Relaxed structures: amorphous SiO2/HfO2 with an oxide layer of 50% Be and 50% Sr

Each slab has the added oxide between SiO2 below and HfO2 above. Learned potentials melted, quenched and relaxed it. DFT then relaxed only its middle, for up to 12 steps.

A slab (Be4Hf24O104Si24Sr4), relaxed in r2SCAN:
160
Lattice="10.5 0 0 0 10.5 0 0 0 28" pbc="T T F"
O 6.974 1.133 5.084
O 1.548 0.157 5.309
O 4.211 0.313 5.265
O 9.504 0.503 5.274
O 8.792 3.213 5.274
Si 8.408 1.641 5.673
O 10.424 8.464 5.802
Si 5.689 0.572 5.935
O 9.564 5.928 5.923
Si 2.854 0.858 5.981
Si 0.152 10.073 5.968
O 3.076 2.492 6.056
Si 8.686 4.574 6.22
O 7.142 5.053 6.201
O 6.045 9.573 6.429
Si 9.586 7.378 6.699
O 4.683 4.481 6.818
O 8.088 7.968 6.799
O 5.433 1.809 6.972
Si 4.251 2.934 7.117
O 8.391 1.663 7.308
Si 5.97 5.375 7.265
O 5.741 6.997 7.344
Si 6.633 8.383 7.342
O 2.651 0.529 7.591
O 0.504 2.255 7.646
O 0.215 10.229 7.604
O 9.149 4.119 7.713
Si 9.465 2.589 8.11
Si 1.196 0.878 8.225
O 10.138 7.206 8.233
O 3.826 2.789 8.657
O 6.43 4.784 8.701
O 6.766 9.087 8.784
O 1.279 8.722 9.606
O 9.376 2.346 9.706
Si 0.276 7.459 9.677
O 1.208 0.83 9.816
O 1.2 6.218 10.121
O 5.07 0.276 10.166
Si 3.957 3.175 10.195
Si 6.216 9.63 10.203
O 3.154 4.546 10.343
Si 6.547 4.516 10.307
O 5.503 3.331 10.649
Si 1.469 9.958 10.605
O 7.985 4.081 10.925
O 9.681 7.817 10.859
O 7.451 10.339 10.938
O 6.056 5.885 10.974
O 3.308 2.017 11.084
Si 2.403 5.731 11.087
O 5.628 8.427 11.113
Si 9.086 2.899 11.207
O 2.933 9.88 11.215
Si 4.023 0.597 11.386
O 3.527 6.88 11.386
Si 5.161 6.993 11.693
O 0.485 9.86 11.873
O 10.426 3.432 11.972
O 8.584 1.717 12.203
Si 9.933 8.684 12.228
Si 7.809 0.307 12.451
O 1.744 5.279 12.477
O 4.388 0.481 12.892
O 8.694 9.451 12.908
Si 0.664 4.272 13.169
O 5.307 6.986 13.283
O 0.13 7.769 13.348
O 6.79 0.363 13.648
Sr 3.12 8.69 13.579
O 9.966 5.258 13.727
O 3.958 4.401 14.029
Be 5.225 0.6 14.24
O 6.289 4.502 14.153
Be 5.16 5.598 14.226
Be 5.207 3.428 14.348
O 1.347 3.633 14.479
Si 10.337 6.66 14.511
Sr 6.87 8.654 14.736
O 4.729 9.726 15.038
O 5.163 2.03 15.059
O 1.292 6.459 15.233
Sr 8.155 4.462 15.368
O 9.011 6.944 15.379
Hf 2.851 4.936 15.527
O 4.508 6.275 15.618
O 2.04 9.156 15.633
Be 3.532 9.697 16.072
Sr 1.414 1.749 16.484
O 3.43 3.474 16.822
O 3.51 0.583 16.925
O 9.926 0.645 17.023
O 9.786 3.356 17.002
O 6.838 0.625 17.06
O 6.862 3.187 17.137
O 6.973 5.902 17.101
Hf 1.587 7.697 17.081
O 6.824 8.37 17.144
Hf 5.144 1.821 17.159
O 10.226 8.547 17.186
O 3.626 8.522 17.283
O 2.757 5.939 17.495
Hf 5.169 7.095 17.459
Hf 8.45 1.789 17.626
Hf 8.709 7.122 17.612
O 0.079 6.101 17.655
O 1.545 0.467 18.738
Hf 3.374 4.399 18.691
Hf 10.191 4.421 18.657
Hf 6.809 4.528 18.674
Hf 6.758 9.764 18.703
Hf 10.301 9.932 18.665
O 5.059 5.644 18.822
Hf 3.292 9.956 18.752
O 5.084 0.463 18.877
O 4.992 3.111 19.003
O 8.521 5.637 19.01
O 1.615 8.415 19.049
O 8.485 0.437 19.112
O 1.538 3.559 19.056
O 8.51 3.131 19.21
O 5.185 8.36 19.197
O 8.533 8.405 19.158
O 3.297 4.323 20.816
O 6.808 4.321 20.818
O 10.304 4.323 20.819
O 3.3 9.571 20.81
O 6.808 9.571 20.812
O 10.303 9.572 20.811
O 3.299 1.794 21.01
O 6.805 1.793 21.008
O 10.301 1.795 21.013
O 3.303 7.043 21.011
O 6.801 7.041 21.007
O 10.3 7.042 21.011
Hf 1.55 2.91 21.302
Hf 5.051 2.908 21.294
Hf 8.553 2.912 21.3
Hf 1.55 8.157 21.293
Hf 5.053 8.158 21.295
Hf 8.552 8.159 21.293
Hf 3.3 0.319 22.397
Hf 6.803 0.322 22.397
Hf 10.301 0.319 22.398
Hf 3.3 5.571 22.402
Hf 6.801 5.574 22.401
Hf 10.3 5.572 22.404
O 1.55 1.465 22.828
O 5.052 1.467 22.82
O 8.551 1.469 22.827
O 1.553 4.276 22.778
O 5.048 4.277 22.766
O 8.556 4.277 22.777
O 1.55 6.719 22.825
O 5.053 6.719 22.828
O 8.547 6.72 22.825
O 1.554 9.522 22.767
O 5.052 9.526 22.766
O 8.554 9.526 22.768

A slab (Be4Hf24O104Si24Sr4), relaxed in r2SCAN:
160
Lattice="10.5 0 0 0 10.5 0 0 0 28" pbc="T T F"
O 3.003 5.303 5.045
O 2.218 7.992 5.079
O 0.328 6.162 5.278
O 0.389 10.054 5.315
O 3.007 0.001 5.608
O 3.948 2.685 5.599
Si 1.937 6.441 5.583
O 8.006 0.011 5.736
O 5.602 4.932 5.825
O 9.13 8.247 5.804
Si 1.809 9.397 5.841
Si 4.059 4.326 5.891
O 8.254 5.712 6.043
Si 9.46 9.825 6.099
Si 9.542 6.713 6.156
Si 3.913 1.186 6.318
O 5.473 0.71 6.474
Si 6.841 5.403 6.823
Si 6.946 0.243 6.98
O 2.064 6.485 7.208
O 3.537 4.511 7.372
O 1.465 8.93 7.403
O 6.519 6.773 7.646
O 9.767 10.467 7.589
O 10.076 6.903 7.683
O 3.166 1.264 7.763
O 6.835 9.361 7.85
O 7.665 1.368 7.931
O 7.048 4.171 7.878
Si 1.074 7.456 8.044
Si 9.141 1.09 8.605
Si 6.793 7.977 8.705
O 5.387 2.246 8.751
O 10.055 2.446 8.841
Si 3.322 4.894 8.954
Si 6.091 3.651 9.135
Si 4.108 1.339 9.154
O 2.017 3.935 9.195
O 4.829 4.626 9.52
O 0.742 7.756 9.598
O 5.5 7.911 9.626
O 8.133 8.113 9.602
O 4.613 10.377 9.67
Si 0.65 3.249 9.757
O 2.988 6.351 9.762
O 8.756 0.349 10.003
O 10.273 4.547 10.149
O 3.438 2.029 10.413
O 6.987 3.526 10.48
Si 5.217 9.185 10.575
Si 8.281 9.416 10.6
O 1.029 2.363 11.067
Si 0.136 7.758 11.104
Si 3.08 7.116 11.242
O 6.717 9.595 11.194
O 9.64 9.011 11.427
O 4.012 8.497 11.467
O 9.722 6.516 11.647
Si 10.034 4.915 11.679
Si 2.535 2.195 11.767
O 1.62 7.727 11.839
Si 7.206 3.852 12.057
O 8.862 3.959 12.307
O 3.505 6.011 12.303
O 6.752 5.373 12.396
O 2.989 3.502 12.607
O 0.74 4.775 12.698
O 2.758 0.982 12.751
Be 2.275 4.834 13
O 6.705 2.803 13.15
Be 3.884 6.102 13.825
O 6.596 7.559 13.813
Sr 2.342 9.503 13.788
Si 6.608 5.919 13.93
O 10.328 8.431 14.144
Sr 4.454 2.611 14.393
O 2.405 5.565 14.447
Sr 8.772 2.384 14.476
O 5.153 5.362 14.457
Sr 10.319 6.135 14.548
O 3.758 7.576 14.63
O 7.862 5.506 14.905
O 4.657 10.278 15.038
O 8.451 10.485 14.984
Si 9.845 9.626 15.067
O 0.638 0.147 15.165
Hf 5.5 8.447 15.15
Be 2.779 6.641 15.425
O 9.329 3.747 16.452
O 3.431 3.843 16.555
O 5.867 6.99 16.643
O 9.66 9.106 16.649
O 2.8 1.382 16.849
O 6.317 1.465 16.836
O 2.765 9.37 16.796
O 6.343 9.416 16.791
O 6.297 4.269 16.904
O 2.785 6.562 16.925
Hf 8.105 5.21 17.03
Hf 4.497 0.183 17.111
O 9.77 1.226 17.068
O 10.021 6.277 17.056
Hf 1.144 0.201 17.183
Hf 7.994 0.151 17.201
Hf 4.574 5.316 17.221
Be 0.739 5.574 17.867
O 1.009 4.08 18.176
Hf 9.808 2.819 18.304
Hf 2.831 2.906 18.27
Hf 6.295 2.833 18.411
Hf 9.781 7.945 18.361
Hf 2.776 8.04 18.364
Hf 6.269 8.06 18.394
O 0.955 9.186 18.548
O 7.946 6.674 18.637
O 4.541 9.231 18.559
O 8.071 9.202 18.623
O 8.111 3.97 18.663
O 7.961 1.45 18.832
O 4.547 1.5 18.772
O 1.103 1.556 18.803
O 4.542 4.044 18.798
O 4.551 6.712 18.842
O 1.065 6.694 18.889
O 2.786 2.618 20.503
O 6.283 2.619 20.499
O 9.784 2.62 20.5
O 2.786 7.866 20.486
O 6.29 7.87 20.485
O 9.793 7.867 20.483
O 2.788 0.091 20.69
O 6.286 0.093 20.694
O 9.789 0.093 20.688
O 2.789 5.337 20.685
O 6.288 5.34 20.678
O 9.788 5.339 20.683
Hf 1.038 1.207 20.982
Hf 4.537 1.208 20.986
Hf 8.038 1.208 20.983
Hf 1.039 6.454 20.966
Hf 4.538 6.455 20.965
Hf 8.038 6.457 20.964
Hf 2.788 3.872 22.084
Hf 6.287 3.875 22.079
Hf 9.786 3.873 22.082
Hf 2.787 9.115 22.074
Hf 6.288 9.117 22.075
Hf 9.79 9.116 22.071
O 1.038 7.818 22.442
O 4.541 7.823 22.437
O 8.04 7.824 22.437
O 1.033 2.573 22.456
O 4.539 2.576 22.459
O 8.035 2.579 22.455
O 1.038 5.016 22.5
O 4.539 5.021 22.5
O 8.035 5.022 22.498
O 1.038 10.26 22.503
O 4.534 10.264 22.509
O 8.041 10.264 22.504

A slab (Be4Hf24O104Si24Sr4), relaxed in r2SCAN:
160
Lattice="10.5 0 0 0 10.5 0 0 0 28" pbc="T T F"
O 7.656 1.917 5.234
O 2.867 2.865 5.199
O 5.545 3.432 5.165
O 0.218 3.483 5.16
O 0.972 0.906 5.297
O 0.403 8.743 5.354
O 8.999 10.304 5.353
O 10.279 6.094 5.471
O 8.203 4.44 5.57
Si 1.363 2.436 5.687
Si 7.058 3.302 5.782
Si 9.795 4.607 5.921
O 2.228 7.192 5.883
Si 0.024 10.211 5.875
Si 4.264 2.882 6.045
Si 7.805 0.562 6.099
Si 0.621 7.326 6.094
O 6.435 10.212 6.094
O 4.045 9.175 6.344
O 4.459 1.349 6.573
Si 3.308 7.849 6.892
Si 5.028 10.358 6.877
O 4.31 6.599 7.182
O 1.403 2.57 7.309
O 4.238 3.925 7.302
O 6.815 3.069 7.353
O 10.083 4.404 7.532
O 0.079 10.281 7.512
O 8.265 0.832 7.644
O 2.075 5.135 7.714
O 0.199 7.421 7.678
Si 3.682 5.298 7.936
Si 1.043 3.939 8.108
O 2.537 8.238 8.281
O 5.268 10.115 8.456
Si 9.358 0.05 8.565
Si 6.552 3.111 8.97
Si 1.155 7.8 8.973
O 8.507 9.382 9.291
O 6.195 4.678 9.415
O 5.544 1.936 9.518
O 9.994 1.091 9.644
O 3.664 5.303 9.563
O 1.244 3.914 9.703
Si 4.885 0.443 9.769
O 7.733 6.909 9.769
O 7.837 2.794 9.905
O 1.292 6.49 9.944
O 3.337 0.83 10.047
O 0.834 9.014 9.98
Si 2.214 5.157 10.306
Si 6.759 5.808 10.47
Si 8.242 8.305 10.475
O 5.136 9.761 10.87
Si 10.374 1.347 11.193
O 5.62 6.791 11.182
O 9.58 7.991 11.254
Si 2.686 0.69 11.517
O 1.437 1.743 11.521
Si 8.056 3.208 11.453
O 7.801 4.891 11.453
Si 0.511 8.972 11.648
O 9.616 2.72 11.702
Si 5.595 8.406 11.71
O 7.201 8.716 11.664
O 2.217 4.971 11.854
Sr 10.306 5.805 11.99
O 2.186 9.722 11.995
O 10.175 10.421 11.956
O 7.217 2.622 12.664
O 3.671 0.935 12.783
O 0.857 7.871 12.764
O 4.692 8.557 13.055
Be 3.389 9.82 13.285
Sr 2.171 3.324 13.514
Be 7.387 3.35 14.056
O 0.408 4.789 14.11
Sr 5.37 1.314 14.585
Be 3.952 8.085 14.561
O 6.144 3.611 14.76
O 3.337 9.55 14.821
O 8.714 3.405 14.868
O 3.389 6.762 15.048
Sr 0.918 7.372 14.955
O 3.729 3.132 15.22
Si 9.718 4.656 15.162
O 9.089 6.154 15.249
Be 4.933 4.104 15.429
O 7.252 1.137 16.69
O 10.167 4.26 16.69
O 4.556 1.101 16.845
O 2.038 1.219 16.803
O 4.838 4.865 16.793
O 7.31 8.339 16.818
O 9.757 1.141 16.905
O 2.236 4.705 16.939
O 2.049 8.192 16.893
O 4.588 8.286 16.891
O 9.85 8.346 16.861
O 7.633 4.768 17.105
Hf 3.351 6.471 17.105
Hf 3.209 9.927 17.081
Hf 3.202 2.868 17.187
Hf 8.473 2.857 17.162
Hf 8.436 6.677 17.165
Hf 8.488 10 17.3
Hf 0.643 1.204 18.383
Hf 5.858 1.193 18.389
Hf 0.757 4.694 18.416
Hf 6.036 4.765 18.428
Hf 0.686 8.211 18.427
Hf 5.866 8.273 18.408
O 7.001 2.884 18.577
O 1.786 6.465 18.627
O 1.767 9.973 18.599
O 1.744 2.925 18.686
O 9.756 6.411 18.714
O 7.015 6.583 18.661
O 7.038 10.016 18.709
O 4.497 2.961 18.788
O 9.695 2.958 18.829
O 4.526 6.465 18.834
O 4.456 9.974 18.833
O 9.733 9.958 18.891
O 0.372 1.214 20.516
O 5.621 1.213 20.514
O 0.374 4.715 20.517
O 5.624 4.715 20.516
O 0.373 8.213 20.515
O 5.623 8.213 20.516
O 3.094 1.212 20.71
O 8.345 1.211 20.709
O 3.094 4.71 20.711
O 8.345 4.71 20.711
O 3.095 8.209 20.711
O 8.345 8.211 20.711
Hf 4.208 2.96 20.999
Hf 9.46 2.96 20.999
Hf 4.21 6.46 21
Hf 9.459 6.462 20.999
Hf 4.208 9.961 20.998
Hf 9.458 9.961 20.998
Hf 1.623 1.209 22.099
Hf 6.872 1.209 22.099
Hf 1.623 4.709 22.102
Hf 6.873 4.709 22.101
Hf 1.623 8.208 22.101
Hf 6.873 8.209 22.099
O 0.326 2.963 22.473
O 2.769 2.959 22.525
O 5.577 2.963 22.471
O 8.019 2.959 22.524
O 0.326 6.465 22.475
O 2.768 6.457 22.524
O 5.576 6.463 22.475
O 8.017 6.458 22.523
O 0.327 9.963 22.473
O 2.768 9.959 22.522
O 5.576 9.964 22.472
O 8.018 9.959 22.522

A slab (Be4Hf24O104Si24Sr4), relaxed in r2SCAN:
160
Lattice="10.5 0 0 0 10.5 0 0 0 28" pbc="T T F"
O 1.528 5.65 5.099
O 10.086 7.745 5.198
O 4.692 8.739 5.24
O 2.846 0.21 5.348
O 2.357 2.89 5.3
O 7.409 8.107 5.287
O 0.362 1.265 5.374
O 3.949 4.829 5.724
O 2.122 8.178 5.719
Si 0.961 7.053 5.78
O 8.904 10.155 5.768
Si 1.901 1.433 5.862
Si 2.369 4.428 5.854
Si 8.849 8.543 5.919
Si 3.306 9.261 5.946
O 8.444 2.309 6
O 6.804 4.389 6.012
Si 5.981 8.136 6.05
Si 9.491 1.085 6.22
Si 5.364 5.053 6.494
O 5.612 6.641 6.533
Si 8.04 3.655 6.823
O 9.398 4.539 7.075
O 1.598 4.3 7.309
O 0.579 6.617 7.298
O 6.166 9.104 7.358
O 1.927 1.31 7.495
O 8.875 8.168 7.494
O 3.611 9.394 7.546
O 9.86 1.13 7.807
Si 0.256 5.11 7.813
O 5.057 4.369 7.924
O 7.438 3.297 8.3
Si 4.966 9.235 8.437
Si 0.757 1.27 8.611
Si 5.942 3.528 8.959
Si 9.112 8.386 9.135
O 4.734 7.797 9.173
O 5.076 2.202 9.264
O 1.362 10.424 9.346
O 0.157 5.16 9.403
O 2.345 6.606 9.528
O 5.278 10.248 9.6
O 0.561 2.444 9.685
O 10.479 7.718 9.704
O 9.299 9.915 9.697
Si 0.852 6.431 10.126
Si 3.598 7.352 10.215
O 7.958 7.785 10.165
Si 4.873 1.083 10.418
O 6.025 4.352 10.356
Si 2.114 10.104 10.726
O 2.961 8.716 10.914
O 3.287 0.778 10.955
Si 0.005 2.711 11.232
O 4.276 6.314 11.237
Si 9.712 10.305 11.244
O 9.495 1.373 11.503
O 3.691 3.698 11.499
Si 4.831 4.792 11.453
O 9.507 3.872 11.59
O 5.816 1.277 11.676
O 0.972 6.247 11.723
O 0.794 10.01 11.723
Si 8.04 8 11.803
O 8.626 9.493 12.134
O 1.313 2.546 12.179
Be 2.888 2.606 12.222
Sr 7.422 3.04 12.341
O 9.131 7.056 12.547
O 6.653 7.715 12.575
O 5.778 4.854 12.761
Si 0.07 6.501 13.046
Sr 4.953 0.003 13.526
O 3.477 1.923 13.529
Hf 6.265 6.366 14.025
O 0.989 7.537 13.993
O 10.279 5.33 14.054
O 4.315 6.531 14.394
Sr 1.14 1.936 14.516
Be 4.188 2.846 14.522
Be 9.199 4.567 14.746
O 7.609 4.829 14.749
O 9.492 0.602 14.865
O 5.718 2.866 14.856
Hf 2.69 7.308 15.029
O 3.273 9.147 14.991
O 6.825 10.399 15.044
O 9.902 3.383 15.506
O 3.179 3.527 15.486
O 6.743 7.668 15.502
Si 8.124 0.598 15.647
Sr 10.356 8.965 15.9
Hf 6.654 3.697 16.314
O 1.517 0.263 16.68
O 7.752 1.887 16.667
Hf 6.411 9.056 16.795
O 4.943 0.144 16.881
O 5.223 5.166 16.859
O 1.44 5.287 16.89
O 2.063 7.875 16.955
Hf 3.231 9.656 17.045
O 8.369 9.992 16.953
O 8.491 4.787 17.213
Hf 3.524 3.883 17.313
Hf 10.401 3.929 17.28
O 4.614 8.125 17.47
O 5.128 2.666 17.701
O 1.871 2.898 17.942
O 10.039 7.462 17.869
Be 5.447 1.151 17.994
O 9.938 2.288 18.335
O 6.993 7.697 18.257
Hf 1.29 6.571 18.37
Hf 8.496 0.904 18.507
Hf 1.254 1.095 18.507
Hf 8.465 6.329 18.498
Hf 5.205 6.452 18.457
O 6.581 0.334 18.831
O 3.294 5.525 18.811
O 2.908 10.407 18.915
O 10.291 5.21 19.013
O 10.155 10.354 18.993
O 6.709 5.249 19.056
O 1.421 1.218 20.614
O 4.922 1.217 20.616
O 8.424 1.22 20.615
O 1.424 6.466 20.613
O 4.923 6.467 20.611
O 8.422 6.469 20.613
O 1.427 3.941 20.809
O 4.925 3.94 20.81
O 8.425 3.942 20.809
O 1.429 9.192 20.811
O 4.925 9.19 20.811
O 8.425 9.192 20.81
Hf 3.176 5.055 21.097
Hf 6.675 5.056 21.097
Hf 10.176 5.056 21.096
Hf 3.178 10.306 21.101
Hf 6.675 10.306 21.1
Hf 10.177 10.305 21.098
Hf 1.425 2.469 22.198
Hf 4.925 2.47 22.2
Hf 8.426 2.47 22.198
Hf 1.426 7.719 22.197
Hf 4.925 7.718 22.198
Hf 8.424 7.72 22.197
O 3.173 1.177 22.57
O 6.675 1.177 22.57
O 10.176 1.173 22.57
O 3.176 3.618 22.627
O 6.676 3.617 22.624
O 10.175 3.615 22.621
O 3.177 6.427 22.567
O 6.673 6.426 22.567
O 10.174 6.424 22.568
O 3.176 8.867 22.629
O 6.675 8.867 22.626
O 10.176 8.864 22.621

A slab (Be4Hf24O104Si24Sr4), relaxed in r2SCAN:
160
Lattice="10.5 0 0 0 10.5 0 0 0 28" pbc="T T F"
O 2.196 9.582 5.015
O 3.457 1.497 5.154
O 4.907 9.695 5.173
O 2.229 6.995 5.299
O 3.56 4.339 5.397
O 10.252 8.343 5.53
Si 3.481 10.419 5.585
Si 1.383 8.343 5.733
O 7.583 8.795 5.785
Si 3.714 2.834 6.084
Si 2.72 5.62 6.063
Si 6.082 9.27 6.25
O 10.402 2.577 6.294
O 9.355 0.16 6.37
O 1.267 4.969 6.384
Si 9.071 9.065 6.441
O 5.261 2.635 6.604
O 6.335 0.138 7.065
Si 0.986 3.529 7.058
O 5.471 8.047 7.113
Si 9.438 1.567 7.15
O 2.467 2.821 7.181
O 3.37 10.364 7.225
O 7.912 2.169 7.303
O 3.667 6.087 7.31
O 1.453 8.596 7.339
Si 6.341 1.71 7.42
O 9.073 8.654 8.029
Si 4.519 7.212 8.122
Si 2.511 9.425 8.243
O 0.241 3.894 8.432
O 10.253 1.353 8.544
O 9.43 6.233 8.77
O 3.45 8.221 8.833
O 6.027 1.737 8.986
O 5.182 6.312 9.222
Si 8.887 7.657 9.265
O 1.68 10.209 9.349
Si 10.424 5.117 9.485
O 7.335 7.601 9.725
Si 0.549 0.769 9.83
O 7.114 5.009 10.126
O 1.176 5.909 10.166
Si 6.366 6.428 10.258
Si 6.128 1.989 10.544
O 9.666 8.066 10.615
O 1.375 1.861 10.703
O 9.588 4.369 10.695
O 5.046 3.117 10.836
O 9.988 0.109 10.869
O 7.617 2.558 11
Si 8.048 4.147 11.092
O 3.328 4.893 11.097
O 5.705 0.69 11.377
Si 2.161 5.946 11.504
O 5.78 6.713 11.727
Si 9.517 9.268 11.706
O 3.117 7.308 11.801
Si 4.074 3.756 11.915
O 3.066 0.214 11.981
Si 2.017 1.516 12.187
O 7.994 9.638 12.154
Si 4.63 0.083 12.429
O 5.187 9.01 12.479
O 3.001 2.764 12.595
O 7.778 4.702 12.594
Si 4.561 7.446 12.559
O 1.413 5.536 12.833
Be 6.988 8.842 12.971
O 10.354 8.898 13.006
O 5.001 4.361 13.118
O 0.887 1.2 13.245
Sr 8.926 1.377 13.303
Si 6.561 4.294 13.677
O 4.741 0.708 13.871
Sr 9.997 6.582 13.863
O 6.926 2.769 13.964
O 4.543 7.045 14.103
O 7.254 7.937 14.114
Sr 1.483 9.612 14.611
Sr 3.085 5.145 14.898
O 6.643 5.291 14.911
O 1.561 7.109 15.296
Be 6.925 2.172 15.393
O 8.316 1.491 15.626
Hf 6.082 7.524 15.633
Hf 4.381 0.508 15.837
O 2.428 1.114 15.761
O 5.285 9.278 15.787
O 9.135 5.892 15.941
Be 7.687 5.161 16.143
O 5.634 2.004 16.204
O 3.001 9.216 16.899
O 3.246 3.674 16.97
O 7.58 3.806 17.003
O 3.797 6.314 17.012
O 7.525 8.668 16.978
Hf 2.106 7.383 17.137
O 6.961 6.255 17.161
O 0.102 8.363 17.193
O 0.15 2.926 17.3
Hf 8.881 7.206 17.425
Hf 2.076 2.133 17.456
Hf 8.661 2.092 17.491
O 4.116 1.089 17.942
Be 5.526 2.015 17.89
O 6.862 1.164 18.239
O 9.239 0.335 18.276
O 1.559 5.752 18.331
Hf 3.659 4.843 18.582
Hf 7.247 9.762 18.647
O 1.665 0.504 18.661
Hf 3.518 9.832 18.746
Hf 0.107 4.407 18.795
Hf 6.948 4.812 18.763
O 9.009 5.734 18.797
Hf 0.194 9.627 18.781
O 5.398 3.293 18.908
O 5.38 9.03 19.068
O 5.311 5.795 19.166
O 1.966 8.434 19.195
O 8.874 8.479 19.242
O 8.876 3.204 19.27
O 1.934 3.328 19.25
O 0.138 9.687 20.848
O 3.634 9.686 20.848
O 7.137 9.687 20.85
O 0.138 4.439 20.866
O 3.637 4.438 20.867
O 7.139 4.44 20.866
O 0.138 7.161 21.049
O 7.139 7.161 21.05
O 0.139 1.916 21.057
O 3.642 1.913 21.056
O 7.141 1.915 21.058
O 3.639 7.161 21.051
Hf 1.889 8.278 21.333
Hf 5.389 8.278 21.332
Hf 8.889 8.277 21.333
Hf 1.891 3.03 21.352
Hf 5.39 3.03 21.353
Hf 8.89 3.031 21.352
Hf 0.14 0.441 22.436
Hf 3.64 0.439 22.436
Hf 7.141 0.441 22.437
Hf 0.139 5.697 22.446
Hf 3.639 5.698 22.447
Hf 7.138 5.697 22.447
O 1.887 4.405 22.821
O 5.389 4.406 22.821
O 8.887 4.405 22.822
O 1.89 9.652 22.801
O 5.388 9.652 22.799
O 8.892 9.65 22.801
O 1.89 1.591 22.872
O 5.392 1.59 22.875
O 8.89 1.59 22.874
O 1.888 6.847 22.866
O 5.389 6.848 22.868
O 8.888 6.847 22.868

A slab (Be4Hf24O104Si24Sr4), relaxed in r2SCAN:
160
Lattice="10.5 0 0 0 10.5 0 0 0 29" pbc="T T F"
O 2.8 1.732 5.487
O 3.78 4.45 5.581
O 2.109 9.531 5.72
O 5.702 6.305 5.835
O 2.849 6.98 5.912
Si 4.111 5.93 6.231
Si 3.501 2.99 6.27
O 8.087 7.658 6.306
Si 2.239 0.499 6.418
O 0.204 7.961 6.618
Si 1.842 8.138 6.561
O 8.111 5.045 6.708
Si 7.133 6.383 6.708
O 0.777 1.049 6.845
O 4.866 2.257 6.76
O 9.102 10.183 6.823
O 8.94 2.442 7.133
Si 9.228 8.556 7.075
Si 9.775 1.052 7.432
O 2.535 3.349 7.534
O 3.264 0.193 7.699
Si 8.142 3.76 7.733
O 4.159 5.885 7.855
O 6.579 3.515 8.011
O 2.259 8.384 8.13
Si 5.511 2.351 8.234
O 6.653 6.576 8.25
O 4.837 8.443 8.264
Si 3.508 9.333 8.593
Si 5.133 6.892 8.698
O 8.918 8.432 8.666
O 6.283 1.079 8.88
O 9.939 0.973 9.052
Si 2.794 3.078 9.103
O 8.663 4.085 9.244
O 4.367 2.756 9.303
O 1.931 1.768 9.581
O 2.317 4.458 9.786
Si 9.428 9.134 10.075
Si 0.611 1.015 10.171
O 3.229 9.35 10.195
Si 6.973 0.703 10.329
O 5.075 6.733 10.31
O 0.421 9.886 10.31
O 8.191 10.146 10.394
O 6.434 4.557 10.552
Si 7.887 3.798 10.691
O 7.511 2.151 10.89
O 2.473 6.786 11.134
Si 2.467 5.16 11.229
O 9.64 7.957 11.155
Si 5.441 5.52 11.337
O 5.861 10.463 11.258
Si 2.813 8.382 11.461
O 0.382 1.834 11.567
O 3.999 4.777 11.709
O 8.543 4.229 12.06
O 1.485 4.312 12.195
O 1.538 8.84 12.323
O 4.117 8.61 12.423
O 2.853 2.091 12.521
Si 0.074 8.121 12.548
Si 1.335 2.719 12.594
Si 5.391 9.693 12.631
O 5.797 5.79 12.899
O 0.196 6.655 13.12
O 5.286 3.086 13.28
Be 4.712 4.574 13.329
O 4.765 0.469 13.457
Si 4.161 1.948 13.477
Sr 8.203 6.663 13.493
O 6.387 8.839 13.509
O 9.593 8.972 13.472
Sr 7.869 2.453 13.608
O 0.739 2.659 14.067
O 3.636 4.877 14.454
Be 9.055 9.656 14.685
O 9.206 0.67 14.813
Sr 4.508 7.607 14.84
O 3.625 2.2 15.039
Sr 1.002 5.857 15.144
O 8.962 3.157 15.602
O 9.038 5.823 15.555
O 2.227 7.954 15.615
Hf 0.009 1.753 15.717
Si 3.581 3.785 15.676
O 8.523 8.941 15.937
O 1.789 0.62 16.055
Be 3.334 0.976 16.114
O 4.117 9.969 16.082
O 5.01 3.844 16.41
O 2.195 3.899 16.473
Hf 2.191 9.278 16.945
Hf 8.891 4.568 16.979
O 10.355 0.135 17.635
O 7.025 0.747 17.624
O 3.853 1.354 17.619
O 10.435 2.805 17.574
O 4.016 6.047 17.575
O 7.169 5.984 17.615
Hf 8.509 9.704 17.643
O 0.249 5.274 17.708
Be 1.224 3.863 17.759
Hf 5.206 10.186 17.798
Hf 5.614 4.746 18.035
O 7.438 3.515 18.131
O 6.629 8.741 18.234
O 1.486 7.952 18.364
O 3.792 8.868 18.363
O 9.118 8.138 18.817
O 1.843 3.077 19.03
Hf 0.268 1.491 19.09
Hf 0.161 6.68 19.145
Hf 3.454 7.036 19.118
Hf 6.991 1.967 19.247
Hf 7.342 7.119 19.236
O 5.2 3.205 19.297
Hf 3.487 2.086 19.422
O 1.953 0.567 19.664
O 5.335 0.631 19.663
O 8.824 1.022 19.656
O 8.853 5.764 19.694
O 1.929 5.857 19.742
O 5.421 6.173 19.677
O 0.126 4.047 21.29
O 3.627 4.046 21.286
O 7.127 4.045 21.288
O 0.125 9.296 21.286
O 3.627 9.294 21.287
O 7.126 9.295 21.288
O 0.126 1.323 21.483
O 3.627 1.322 21.482
O 7.127 1.323 21.484
O 0.128 6.574 21.48
O 3.627 6.573 21.484
O 7.128 6.572 21.484
Hf 1.876 0.21 21.769
Hf 5.377 0.209 21.771
Hf 8.876 0.211 21.771
Hf 1.876 5.46 21.772
Hf 5.377 5.46 21.772
Hf 8.877 5.46 21.771
Hf 0.127 2.796 22.872
Hf 3.627 2.796 22.87
Hf 7.127 2.797 22.872
Hf 0.127 8.045 22.87
Hf 3.627 8.046 22.871
Hf 7.128 8.045 22.871
O 1.88 4.09 23.244
O 5.373 4.09 23.245
O 8.873 4.092 23.246
O 1.875 9.34 23.242
O 5.376 9.34 23.244
O 8.875 9.34 23.244
O 1.876 1.649 23.294
O 5.377 1.65 23.296
O 8.877 1.651 23.296
O 1.876 6.9 23.296
O 5.378 6.9 23.296
O 8.879 6.899 23.296
